Relaxed structures from a DFT study of interstitial H at the antiphase boundary on (110) in AlAs (F-43m)

They can include metastable forms and reference structures, such as a clean host or a free molecule. Learned potentials proposed many of the starting structures, and made any amorphous part.

A guest at one site (Al108As108H, charge +1), relaxed in r2SCAN:
217
Lattice="0 11.3577 0 -12.0466 0 0 0 0 36.3408" pbc="T T T"
Al -10.039 3.056 0.897
Al -6.024 3.056 0.898
Al -2.008 3.056 0.898
As -8.031 4.472 0.886
As -4.016 4.471 0.885
As 0 4.472 0.886
Al -10.039 8.735 0.899
Al -6.023 8.735 0.898
Al -2.008 8.735 0.898
As -8.031 10.15 0.885
As -4.016 10.151 0.886
As 0 10.15 0.885
Al -8.031 0.216 2.877
Al -4.016 0.217 2.878
Al 0 0.216 2.877
As -10.039 1.63 2.913
As -6.024 1.631 2.917
As -2.008 1.631 2.917
Al -8.031 5.896 2.878
Al -4.016 5.895 2.877
Al -0.001 5.896 2.878
As -10.039 7.309 2.917
As -6.023 7.31 2.916
As -2.008 7.31 2.916
Al -10.039 3.076 4.905
Al -6.023 3.074 4.913
Al -2.008 3.074 4.913
As -8.031 4.477 4.871
As -4.016 4.476 4.87
As -0.001 4.477 4.871
Al -10.039 8.752 4.914
Al -6.022 8.752 4.912
Al -2.009 8.752 4.912
As -8.031 10.154 4.868
As -4.016 10.156 4.87
As 0 10.154 4.868
As -10.039 1.533 6.862
As -6.024 1.534 6.876
As -2.008 1.534 6.876
As -10.039 7.214 6.88
As -6.022 7.215 6.877
As -2.009 7.215 6.877
Al -8.031 0.076 6.962
Al -4.016 0.077 6.966
Al 0 0.076 6.962
Al -8.03 5.759 6.966
Al -4.016 5.755 6.965
Al -0.001 5.759 6.966
Al -8.026 4.167 8.944
Al -4.016 4.161 8.941
Al -0.006 4.167 8.944
Al -8.031 9.841 8.94
Al -4.016 9.843 8.944
Al -0.001 9.841 8.94
As -10.039 2.713 9.015
As -6.023 2.704 9.039
As -2.008 2.704 9.039
As -10.039 8.384 9.044
As -6.023 8.384 9.04
As -2.008 8.384 9.04
Al -10.039 1.164 10.94
Al -6.02 1.171 10.991
Al -2.011 1.171 10.991
As -4.016 5.44 11.048
Al -10.039 6.849 10.997
Al -6.018 6.846 10.99
Al -2.013 6.846 10.99
As -8.031 5.446 11.055
As -0.001 5.446 11.055
As -8.029 11.123 11.051
As -4.016 11.123 11.053
As -0.002 11.123 11.051
As -10.039 2.645 12.941
As -6.014 2.614 13.004
As -2.018 2.614 13.004
Al -8.002 4.039 13.043
Al -4.016 4.047 13.046
Al -0.029 4.039 13.043
As -10.039 8.288 13.013
As -6.006 8.278 13.007
As -2.026 8.278 13.007
Al -8.01 9.676 13.015
Al -4.016 9.72 13.045
Al -0.021 9.676 13.015
Al -10.039 0.913 14.617
Al -6.006 1.221 15.023
Al -2.025 1.221 15.024
As -8.031 5.461 15.047
As -0.001 5.461 15.047
Al -10.039 6.881 15.038
Al -6.017 6.885 15.04
Al -2.014 6.885 15.04
As -7.981 11.093 15.04
As -0.05 11.093 15.04
As -4.016 5.458 15.057
As -4.016 11.138 15.056
H -10.039 1.912 16.169
As -6.017 2.611 17.061
As -2.014 2.611 17.062
Al -4.016 4.049 17.063
Al -7.934 4.13 17.09
Al -0.098 4.13 17.09
As -10.039 8.287 17.061
As -6.022 8.303 17.061
As -2.009 8.303 17.061
Al -12.038 9.705 17.078
Al -8.04 9.705 17.078
Al -4.016 9.73 17.066
As -10.039 2.848 17.396
Al -6.018 1.209 19.097
Al -2.013 1.209 19.097
As -8.018 5.497 19.104
As -4.016 5.466 19.065
As -0.013 5.497 19.104
Al -10.039 6.9 19.101
Al -6.006 6.908 19.1
Al -2.026 6.908 19.1
As -8.024 11.14 19.067
As -4.016 11.145 19.068
As -0.008 11.14 19.067
Al -10.039 1.16 19.226
As -6.02 2.626 21.108
As -2.011 2.626 21.108
Al -8.018 4.049 21.096
Al -4.016 4.049 21.076
Al -0.013 4.049 21.097
As -10.039 8.312 21.113
As -6.016 8.315 21.116
As -2.016 8.315 21.116
Al -8.027 9.721 21.084
Al -4.016 9.737 21.085
Al -0.004 9.721 21.084
As -10.039 2.646 21.166
Al -6.023 1.189 23.125
Al -2.008 1.189 23.125
As -8.029 5.467 23.075
As -4.016 5.46 23.063
As -0.003 5.467 23.075
Al -10.039 6.867 23.125
Al -6.019 6.868 23.125
Al -2.012 6.868 23.125
As -8.03 11.141 23.066
As -4.016 11.146 23.07
As -0.002 11.141 23.066
Al -10.039 1.18 23.158
As -10.039 2.722 25.096
As -6.024 2.722 25.078
As -2.008 2.722 25.078
As -10.039 8.401 25.078
As -6.022 8.4 25.079
As -2.009 8.4 25.079
Al -8.03 4.18 25.179
Al -4.016 4.18 25.172
Al -0.002 4.18 25.179
Al -8.03 9.857 25.173
Al -4.016 9.86 25.175
Al -0.001 9.857 25.173
Al -8.031 0.089 27.152
Al -4.016 0.091 27.152
Al 0 0.089 27.152
As -6.024 1.548 27.239
As -2.008 1.548 27.239
Al -8.031 5.77 27.154
Al -4.016 5.769 27.15
Al 0 5.77 27.154
As -10.039 7.227 27.24
As -6.023 7.227 27.24
As -2.009 7.227 27.24
As -10.039 1.546 27.252
Al -10.039 3.084 29.21
Al -6.024 3.083 29.203
Al -2.008 3.083 29.203
As -8.031 4.486 29.249
As -4.016 4.485 29.246
As 0 4.486 29.249
Al -10.039 8.762 29.203
Al -6.023 8.762 29.204
Al -2.009 8.762 29.204
As -8.031 10.164 29.247
As -4.016 10.165 29.248
As -0.001 10.164 29.247
Al -8.031 0.223 31.239
Al -4.016 0.223 31.239
Al -0.001 0.223 31.239
As -10.039 1.637 31.204
As -6.023 1.638 31.2
As -2.008 1.638 31.2
Al -8.031 5.902 31.24
Al -4.016 5.901 31.239
Al 0 5.902 31.24
As -10.039 7.316 31.201
As -6.023 7.316 31.201
As -2.008 7.316 31.201
Al -10.039 3.059 33.219
Al -6.024 3.059 33.218
Al -2.008 3.059 33.218
As -8.031 4.475 33.233
As -4.016 4.475 33.231
As 0 4.475 33.233
Al -10.039 8.738 33.218
Al -6.023 8.738 33.218
Al -2.008 8.738 33.218
As -8.031 10.153 33.232
As -4.016 10.154 33.232
As 0 10.153 33.232
Al -8.031 0.217 35.228
Al -4.016 0.218 35.229
Al 0 0.217 35.228
As -10.039 1.635 35.229
As -6.024 1.636 35.229
As -2.008 1.636 35.229
Al -8.031 5.897 35.229
Al -4.016 5.896 35.228
Al 0 5.897 35.229
As -10.039 7.315 35.229
As -6.023 7.315 35.229
As -2.008 7.315 35.229

A guest at one site (Al108As108H, charge +1), relaxed in r2SCAN:
217
Lattice="0 11.3577 0 -12.0466 0 0 0 0 36.3408" pbc="T T T"
Al -10.034 3.017 0.899
Al -6.018 3.015 0.904
Al -2.002 3.016 0.904
As -12.041 4.436 0.901
As -8.025 4.434 0.892
As -4.01 4.434 0.893
Al -10.034 8.694 0.905
Al -6.017 8.696 0.901
Al -2.003 8.694 0.905
As -12.042 10.112 0.893
As -8.026 10.113 0.892
As -4.009 10.114 0.894
Al -12.04 0.175 2.89
Al -8.025 0.175 2.889
Al -4.007 0.176 2.892
As -10.033 1.592 2.919
As -6.016 1.59 2.929
As -2 1.593 2.928
Al -12.04 5.855 2.902
Al -8.022 5.856 2.888
Al -4.01 5.854 2.89
As -10.032 7.27 2.93
As -6.015 7.273 2.924
As -2.002 7.27 2.93
Al -10.031 3.039 4.911
Al -6.015 3.032 4.928
Al -1.999 3.038 4.924
As -12.039 4.445 4.915
As -8.022 4.442 4.89
As -4.009 4.441 4.893
Al -10.033 8.711 4.929
Al -6.014 8.716 4.921
Al -1.999 8.711 4.929
As -12.04 10.119 4.896
As -8.025 10.118 4.893
As -4.006 10.121 4.898
As -10.034 1.52 6.881
As -6.017 1.509 6.912
As -1.997 1.526 6.906
As -10.034 7.19 6.918
As -6.012 7.191 6.896
As -1.998 7.191 6.918
Al -12.039 0.065 6.979
Al -8.032 0.059 6.98
Al -3.997 0.064 6.983
Al -12.038 5.739 7.011
Al -8.021 5.74 6.977
Al -4.007 5.737 6.981
As -10.038 2.722 9.012
As -6.018 2.716 9.048
As -1.999 2.727 9.045
Al -8.023 4.17 8.98
Al -4.014 4.174 8.989
As -6.009 8.404 9.025
Al -12.042 9.841 8.98
Al -8.031 9.827 8.974
Al -3.995 9.839 8.98
Al -12.042 4.198 9.068
As -10.042 8.376 9.064
As -1.991 8.376 9.064
Al -10.005 1.166 10.958
Al -6.019 1.198 11.035
Al -2.009 1.189 11.019
As -8.016 5.513 11.03
Al -6.019 6.914 11.033
As -8.005 11.124 11.042
As -4.019 5.493 11.056
Al -10.09 6.831 11.06
Al -1.958 6.824 11.057
As -4.015 11.143 11.051
As -12.037 11.152 11.052
As -12.044 5.365 11.215
As -9.893 2.657 12.852
As -6.001 2.646 13.024
As -2.058 2.621 12.993
Al -7.965 4.098 13.029
As -10.037 8.336 13.01
As -2.027 8.33 13.006
As -6.05 8.356 13.029
Al -4.015 4.072 13.059
Al -4.032 9.749 13.078
Al -0.011 9.725 13.061
Al -8.058 9.795 13.118
Al -11.986 3.752 13.451
H -11.829 2.653 14.853
Al -6.113 1.205 15.048
Al -2.042 1.224 15.035
Al -10.357 1.494 14.984
As -8.037 5.499 15.045
Al -10.036 6.938 15.049
Al -6.032 6.92 15.047
Al -2.022 6.933 15.048
As -0.063 11.133 15.043
As -4.021 5.503 15.051
As -0.002 5.565 15.092
As -4.073 11.183 15.06
As -8.209 11.289 15.05
As -6.031 2.658 17.047
As -2.014 2.663 17.047
As -6.06 8.356 17.049
Al -8.06 9.81 17.006
As -10.029 2.696 17.109
Al -8.027 4.086 17.063
Al -4.022 4.071 17.053
Al 0.001 4.087 17.052
As -10.04 8.35 17.064
As -2.035 8.345 17.066
Al -0.014 9.745 17.055
Al -4.045 9.759 17.054
Al -10.041 1.238 19.076
Al -6.038 1.244 19.064
Al -2.02 1.243 19.058
As -8.042 5.512 19.062
As -4.037 5.505 19.051
As -0.022 5.508 19.069
Al -10.057 6.918 19.069
Al -6.043 6.931 19.062
Al -2.026 6.917 19.074
As -8.038 11.179 19.054
As -4.029 11.184 19.056
As -0.009 11.184 19.051
Al -8.044 4.074 21.048
Al -4.029 4.076 21.044
Al -8.041 9.752 21.045
Al -4.027 9.758 21.05
Al -0.011 9.755 21.044
As -10.052 2.661 21.101
As -6.035 2.66 21.092
As -2.02 2.66 21.088
Al -0.013 4.078 21.053
As -10.05 8.34 21.093
As -6.032 8.341 21.094
As -2.021 8.343 21.095
Al -10.049 1.209 23.089
Al -6.035 1.21 23.085
Al -2.018 1.211 23.083
As -8.041 5.484 23.054
As -4.024 5.483 23.052
As -0.01 5.485 23.061
Al -10.049 6.889 23.085
Al -6.032 6.887 23.084
Al -2.017 6.89 23.086
As -8.041 11.162 23.052
As -4.026 11.165 23.056
As -0.01 11.163 23.052
As -10.046 2.73 25.069
As -6.031 2.731 25.065
As -2.015 2.731 25.065
Al -8.039 4.188 25.142
Al -4.023 4.187 25.141
Al -0.007 4.186 25.146
As -10.046 8.411 25.066
As -6.03 8.409 25.065
As -2.015 8.41 25.067
Al -8.038 9.866 25.141
Al -4.024 9.866 25.142
Al -0.008 9.867 25.141
Al -8.035 0.083 27.136
Al -4.02 0.084 27.137
Al -0.004 0.084 27.136
Al -8.035 5.763 27.136
Al -4.02 5.762 27.135
Al -0.004 5.763 27.14
As -10.043 1.54 27.219
As -6.028 1.541 27.216
As -2.013 1.54 27.216
As -10.044 7.219 27.217
As -6.028 7.219 27.216
As -2.013 7.219 27.217
Al -10.041 3.061 29.193
Al -6.025 3.061 29.192
Al -2.01 3.06 29.192
As -8.033 4.466 29.229
As -4.018 4.466 29.229
As -0.002 4.466 29.232
Al -10.041 8.739 29.192
Al -6.025 8.739 29.191
Al -2.01 8.739 29.192
As -8.033 10.144 29.229
As -4.018 10.145 29.23
As -0.002 10.144 29.229
Al -8.031 0.194 31.23
Al -4.015 0.194 31.231
Al 0 0.194 31.23
As -10.039 1.611 31.192
As -6.023 1.611 31.192
As -2.008 1.611 31.192
Al -8.031 5.873 31.23
Al -4.015 5.873 31.23
Al 0 5.873 31.233
As -10.039 7.29 31.193
As -6.023 7.29 31.191
As -2.008 7.29 31.193
Al -10.037 3.026 33.213
Al -6.021 3.025 33.215
Al -2.005 3.026 33.215
As -12.045 4.445 33.232
As -8.029 4.444 33.227
As -4.014 4.443 33.228
Al -10.037 8.704 33.215
Al -6.021 8.705 33.214
Al -2.006 8.704 33.216
As -12.045 10.122 33.228
As -8.029 10.122 33.228
As -4.013 10.123 33.228
Al -12.043 0.18 35.23
Al -8.028 0.181 35.23
Al -4.011 0.181 35.231
As -10.036 1.601 35.227
As -6.02 1.6 35.23
As -2.003 1.601 35.23
Al -12.043 5.859 35.236
Al -8.027 5.859 35.23
Al -4.012 5.859 35.23
As -10.035 7.279 35.231
As -6.019 7.28 35.229
As -2.004 7.279 35.231

A guest at one site (Al108As108H, charge +1), relaxed in r2SCAN:
217
Lattice="0 11.3577 0 -12.0466 0 0 0 0 36.3408" pbc="T T T"
As 0.001 4.45 0.8
Al -10.024 3.052 0.874
Al -6.022 3.052 0.892
Al -2.021 3.052 0.874
As -8.026 4.476 0.88
As -4.018 4.476 0.88
Al -10.037 8.741 0.886
Al -6.022 8.735 0.89
Al -2.008 8.741 0.886
As -8.029 10.155 0.882
As -4.016 10.155 0.882
As 0.001 10.158 0.885
Al 0.001 5.923 2.719
Al -8.023 0.212 2.878
Al -4.022 0.212 2.878
Al 0.001 0.217 2.88
As -10.036 1.637 2.911
As -6.022 1.641 2.926
As -2.009 1.637 2.912
Al -8.025 5.898 2.867
Al -4.02 5.898 2.867
As -10.038 7.312 2.917
As -6.022 7.319 2.919
As -2.007 7.312 2.917
As 0.001 4.308 4.608
Al -9.933 3.029 4.938
Al -2.112 3.03 4.939
Al -6.022 3.074 4.935
As -8.011 4.513 4.888
As -4.034 4.513 4.888
Al -10.046 8.765 4.914
Al -6.022 8.752 4.925
Al -1.999 8.766 4.914
As -8.031 10.159 4.878
As -4.014 10.159 4.878
As 0.001 10.171 4.881
H -12.043 5.556 5.524
As -10.034 1.533 6.908
As -6.022 1.545 6.898
As -2.011 1.533 6.908
As -6.022 7.236 6.905
As -10.006 7.262 6.916
As -2.039 7.262 6.916
Al -8.021 0.071 6.989
Al -4.024 0.071 6.989
Al 0.001 0.078 6.99
Al -8.016 5.761 7.011
Al -4.029 5.761 7.011
Al 0.001 5.95 7.326
Al 0.001 4.1 9.048
Al -8.02 4.178 8.991
Al -4.025 4.178 8.991
Al -8.016 9.868 8.991
Al -4.029 9.868 8.991
Al 0.001 9.873 8.992
As -10.017 2.701 9.072
As -6.022 2.707 9.069
As -2.028 2.701 9.072
As -10.033 8.416 9.096
As -6.023 8.394 9.077
As -2.012 8.416 9.096
Al -6.022 1.186 11.048
Al -6.023 6.862 11.046
Al -10.034 1.177 11.054
Al -2.011 1.177 11.054
As -8.028 5.453 11.086
As -4.017 5.453 11.086
As 0.001 5.456 11.094
Al -10.031 6.859 11.053
Al -2.014 6.859 11.053
As -8.027 11.136 11.09
As -4.018 11.136 11.09
As 0.001 11.139 11.091
As -10.037 2.626 13.043
As -6.023 2.626 13.043
As -2.008 2.626 13.043
As -10.038 8.303 13.044
As -6.023 8.301 13.042
As -2.007 8.303 13.044
Al -8.029 4.041 13.087
Al -4.016 4.041 13.087
Al 0.001 4.037 13.095
Al -8.028 9.717 13.086
Al -4.017 9.717 13.085
Al 0.001 9.718 13.086
Al -10.038 1.2 15.066
Al -6.023 1.201 15.066
Al -2.008 1.2 15.066
As -8.03 5.464 15.075
As -4.015 5.464 15.075
As 0.001 5.465 15.078
Al -10.037 6.88 15.068
Al -6.023 6.88 15.067
Al -2.008 6.88 15.068
As -8.03 11.142 15.074
As -4.015 11.142 15.074
As 0.001 11.142 15.073
As -10.038 2.622 17.072
As -6.023 2.622 17.072
As -2.007 2.622 17.072
Al -8.03 4.04 17.077
Al -4.015 4.04 17.077
Al 0.001 4.039 17.079
As -10.038 8.302 17.073
As -6.023 8.301 17.072
As -2.007 8.302 17.073
Al -8.03 9.72 17.077
Al -4.015 9.72 17.077
Al 0.001 9.72 17.077
Al -10.038 1.2 19.089
Al -6.023 1.201 19.089
Al -2.007 1.2 19.089
As -8.03 5.463 19.069
As -4.015 5.463 19.069
As 0.001 5.463 19.069
Al -10.038 6.879 19.089
Al -6.023 6.879 19.089
Al -2.007 6.879 19.089
As -8.03 11.142 19.069
As -4.015 11.142 19.069
As 0.001 11.142 19.069
As -10.038 2.623 21.101
As -6.023 2.623 21.101
As -2.007 2.623 21.101
Al -8.03 4.038 21.068
Al -4.015 4.038 21.068
Al 0.001 4.037 21.067
As -10.038 8.302 21.101
As -6.023 8.301 21.101
As -2.007 8.302 21.101
Al -8.03 9.716 21.067
Al -4.015 9.716 21.067
Al 0.001 9.716 21.067
Al -10.038 1.179 23.104
Al -6.023 1.179 23.105
Al -2.007 1.179 23.104
As -8.03 5.455 23.055
As -4.015 5.455 23.055
As 0.001 5.456 23.052
Al -10.038 6.858 23.104
Al -6.023 6.858 23.104
Al -2.007 6.858 23.104
As -8.03 11.134 23.055
As -4.015 11.134 23.055
As 0.001 11.134 23.055
As -10.038 2.716 25.063
As -6.023 2.716 25.064
As -2.007 2.716 25.063
As -10.038 8.395 25.063
As -6.023 8.394 25.063
As -2.007 8.395 25.063
Al -8.031 4.173 25.155
Al -4.015 4.173 25.155
Al 0.001 4.173 25.151
Al -8.03 9.852 25.154
Al -4.015 9.852 25.154
Al 0.001 9.852 25.155
Al -8.029 0.086 27.131
Al -4.016 0.086 27.131
Al 0.001 0.085 27.132
Al -8.031 5.765 27.132
Al -4.014 5.765 27.132
Al 0.001 5.766 27.125
As -10.038 1.543 27.224
As -6.023 1.544 27.226
As -2.007 1.543 27.224
As -10.038 7.223 27.225
As -6.023 7.222 27.225
As -2.007 7.223 27.225
Al -10.038 3.079 29.18
Al -6.022 3.08 29.182
Al -2.007 3.079 29.18
As -8.031 4.483 29.235
As -4.014 4.483 29.235
As 0.001 4.481 29.224
Al -10.037 8.76 29.181
Al -6.022 8.758 29.181
Al -2.008 8.76 29.181
As -8.029 10.162 29.234
As -4.016 10.162 29.234
As 0.001 10.162 29.235
Al -8.029 0.221 31.219
Al -4.016 0.221 31.219
Al 0.001 0.221 31.22
As -10.037 1.635 31.187
As -6.022 1.638 31.19
As -2.008 1.635 31.187
Al -8.03 5.9 31.22
Al -4.015 5.9 31.22
Al 0.001 5.902 31.204
As -10.037 7.316 31.188
As -6.022 7.314 31.188
As -2.007 7.316 31.187
Al -10.036 3.057 33.195
Al -6.022 3.058 33.202
Al -2.009 3.057 33.195
As -8.03 4.476 33.223
As -4.015 4.476 33.223
As 0.001 4.471 33.196
Al -10.036 8.739 33.197
Al -6.022 8.735 33.199
Al -2.009 8.739 33.197
As -8.028 10.153 33.22
As -4.017 10.153 33.22
As 0.001 10.154 33.222
Al -8.027 0.214 35.212
Al -4.018 0.214 35.212
Al 0.001 0.216 35.214
As -10.035 1.631 35.215
As -6.022 1.637 35.224
As -2.01 1.631 35.215
Al -8.029 5.898 35.213
Al -4.016 5.898 35.213
Al 0.001 5.906 35.167
As -10.037 7.32 35.22
As -6.022 7.318 35.222
As -2.008 7.32 35.22

A guest at one site (Al108As108H, charge +1), relaxed in r2SCAN:
217
Lattice="0 11.3577 0 -12.0466 0 0 0 0 36.3408" pbc="T T T"
Al -10.025 3.061 0.879
Al -6.008 3.064 0.875
Al -1.993 3.057 0.882
As -12.033 4.477 0.883
As -8.019 4.477 0.877
As -3.997 4.475 0.872
Al -10.029 8.739 0.888
Al -6.008 8.739 0.878
Al -1.995 8.738 0.886
As -12.034 10.158 0.882
As -8.018 10.155 0.873
As -4.002 10.156 0.877
Al -8 0.232 2.848
Al -12.042 0.22 2.873
Al -3.997 0.215 2.869
As -10.023 1.627 2.908
As -5.999 1.641 2.901
As -1.996 1.639 2.913
Al -12.037 5.904 2.87
Al -8.02 5.905 2.861
Al -3.992 5.894 2.861
As -10.029 7.321 2.918
As -6.001 7.301 2.891
As -1.994 7.322 2.915
Al -10.015 3.134 4.837
As -8.002 10.121 4.814
Al -6.003 3.094 4.878
Al -2.007 3.081 4.905
As -8.005 4.501 4.873
As -4.002 4.497 4.87
As 0.001 4.492 4.879
Al -10.039 8.742 4.931
Al -5.98 8.718 4.89
Al -1.997 8.754 4.919
As -12.032 10.171 4.878
As -4.003 10.166 4.874
As -5.977 1.597 6.877
As -2.045 1.578 6.897
As -10.35 1.745 6.95
As -10.04 7.22 6.894
As -6.018 7.22 6.888
As -2.013 7.229 6.89
Al -7.618 11.163 6.95
Al -0.132 0.032 7.001
Al -4.006 0.078 6.982
Al -8.028 5.769 6.983
Al -4.013 5.757 6.985
Al -0.009 5.769 6.988
H -9.193 0.73 7.139
Al -8.031 4.196 8.971
Al -4.03 4.183 8.978
Al -0.054 4.231 9.008
Al -8.011 9.789 9.048
Al -0.019 9.842 9.001
Al -4.016 9.857 8.977
As -6.04 2.715 9.07
As -2.026 2.721 9.076
As -10.08 2.785 9.138
As -10.048 8.394 9.055
As -5.995 8.357 9.073
As -2.019 8.383 9.065
Al -6.027 1.183 11.04
Al -2.026 1.185 11.042
Al -10.046 6.871 11.043
Al -2.031 6.872 11.05
Al -10.073 1.178 11.059
As -4.02 5.444 11.086
As -8.043 5.457 11.079
As -0.018 5.485 11.104
Al -6.023 6.843 11.054
As -4.027 11.131 11.076
As -0.022 11.131 11.085
As -8.048 11.151 11.075
As -10.05 2.629 13.042
As -6.033 2.625 13.034
As -2.015 2.623 13.039
As -10.048 8.309 13.037
As -6.035 8.307 13.033
As -2.024 8.31 13.043
Al -8.04 4.041 13.078
Al -4.022 4.036 13.085
Al -0.013 4.045 13.085
Al -8.043 9.723 13.077
Al -4.029 9.725 13.082
Al -0.013 9.718 13.086
Al -10.048 1.203 15.067
Al -6.032 1.205 15.062
Al -2.015 1.203 15.065
As -8.039 5.465 15.067
As -4.026 5.465 15.069
As -0.009 5.468 15.073
Al -10.047 6.882 15.062
Al -6.033 6.884 15.06
Al -2.019 6.883 15.065
As -8.039 11.146 15.066
As -4.025 11.147 15.07
As -0.008 11.144 15.072
As -10.046 2.626 17.07
As -6.031 2.625 17.068
As -2.015 2.625 17.069
Al -8.038 4.044 17.073
Al -4.023 4.044 17.074
Al -0.007 4.044 17.076
As -10.045 8.303 17.068
As -6.03 8.303 17.067
As -2.015 8.303 17.07
Al -8.038 9.722 17.072
Al -4.023 9.723 17.074
Al -0.007 9.721 17.076
Al -10.044 1.203 19.087
Al -6.028 1.203 19.086
Al -2.013 1.203 19.087
As -8.036 5.466 19.066
As -4.021 5.466 19.067
As -0.005 5.466 19.068
Al -10.043 6.882 19.087
Al -6.028 6.882 19.086
Al -2.013 6.882 19.088
As -8.036 11.144 19.064
As -4.021 11.145 19.066
As -0.005 11.144 19.067
As -10.042 2.625 21.099
As -6.026 2.625 21.098
As -2.011 2.625 21.099
Al -8.034 4.04 21.065
Al -4.019 4.04 21.066
Al -0.003 4.04 21.067
As -10.042 8.304 21.099
As -6.026 8.304 21.098
As -2.011 8.304 21.1
Al -8.034 9.719 21.065
Al -4.019 9.719 21.066
Al -0.003 9.719 21.066
Al -10.04 1.182 23.104
Al -6.024 1.182 23.103
Al -2.009 1.182 23.104
As -8.032 5.458 23.053
As -4.017 5.458 23.053
As -0.001 5.458 23.054
Al -10.04 6.861 23.104
Al -6.024 6.861 23.103
Al -2.009 6.861 23.104
As -8.032 11.136 23.052
As -4.017 11.137 23.053
As -0.001 11.137 23.054
As -10.037 2.718 25.063
As -6.022 2.718 25.062
As -2.006 2.718 25.063
As -10.037 8.397 25.063
As -6.022 8.397 25.062
As -2.006 8.397 25.063
Al -12.045 4.176 25.155
Al -8.03 4.176 25.154
Al -4.014 4.176 25.154
Al -12.045 9.855 25.155
Al -8.03 9.855 25.154
Al -4.014 9.855 25.154
Al -12.043 0.088 27.132
Al -8.028 0.089 27.131
Al -4.012 0.089 27.132
Al -12.043 5.767 27.132
Al -8.028 5.767 27.132
Al -4.012 5.768 27.131
As -10.036 1.546 27.225
As -6.02 1.546 27.224
As -2.004 1.546 27.225
As -10.036 7.225 27.225
As -6.02 7.225 27.224
As -2.004 7.225 27.225
Al -10.033 3.083 29.182
Al -6.018 3.083 29.181
Al -2.002 3.083 29.182
As -12.041 4.486 29.235
As -8.026 4.486 29.234
As -4.01 4.486 29.234
Al -10.033 8.761 29.183
Al -6.018 8.762 29.181
Al -2.002 8.762 29.182
As -12.041 10.165 29.235
As -8.026 10.165 29.233
As -4.01 10.165 29.234
Al -12.039 0.224 31.221
Al -8.024 0.224 31.219
Al -4.008 0.224 31.22
As -10.031 1.639 31.189
As -6.016 1.639 31.188
As -2 1.639 31.189
Al -12.039 5.903 31.221
Al -8.024 5.903 31.22
Al -4.008 5.903 31.219
As -10.031 7.318 31.19
As -6.016 7.318 31.187
As -2 7.318 31.189
Al -10.03 3.062 33.199
Al -6.014 3.062 33.197
Al -1.998 3.061 33.199
As -12.037 4.478 33.223
As -8.022 4.478 33.221
As -4.005 4.478 33.22
Al -10.03 8.739 33.201
Al -6.013 8.74 33.197
Al -1.998 8.74 33.2
As -12.037 10.156 33.223
As -8.022 10.156 33.219
As -4.006 10.156 33.221
Al -12.036 0.219 35.214
Al -8.019 0.221 35.209
Al -4.003 0.221 35.212
As -10.028 1.638 35.219
As -6.012 1.639 35.216
As -1.995 1.639 35.218
Al -12.035 5.899 35.216
Al -8.021 5.901 35.212
Al -4.002 5.9 35.21
As -10.028 7.32 35.223
As -6.012 7.318 35.216
As -1.995 7.319 35.221
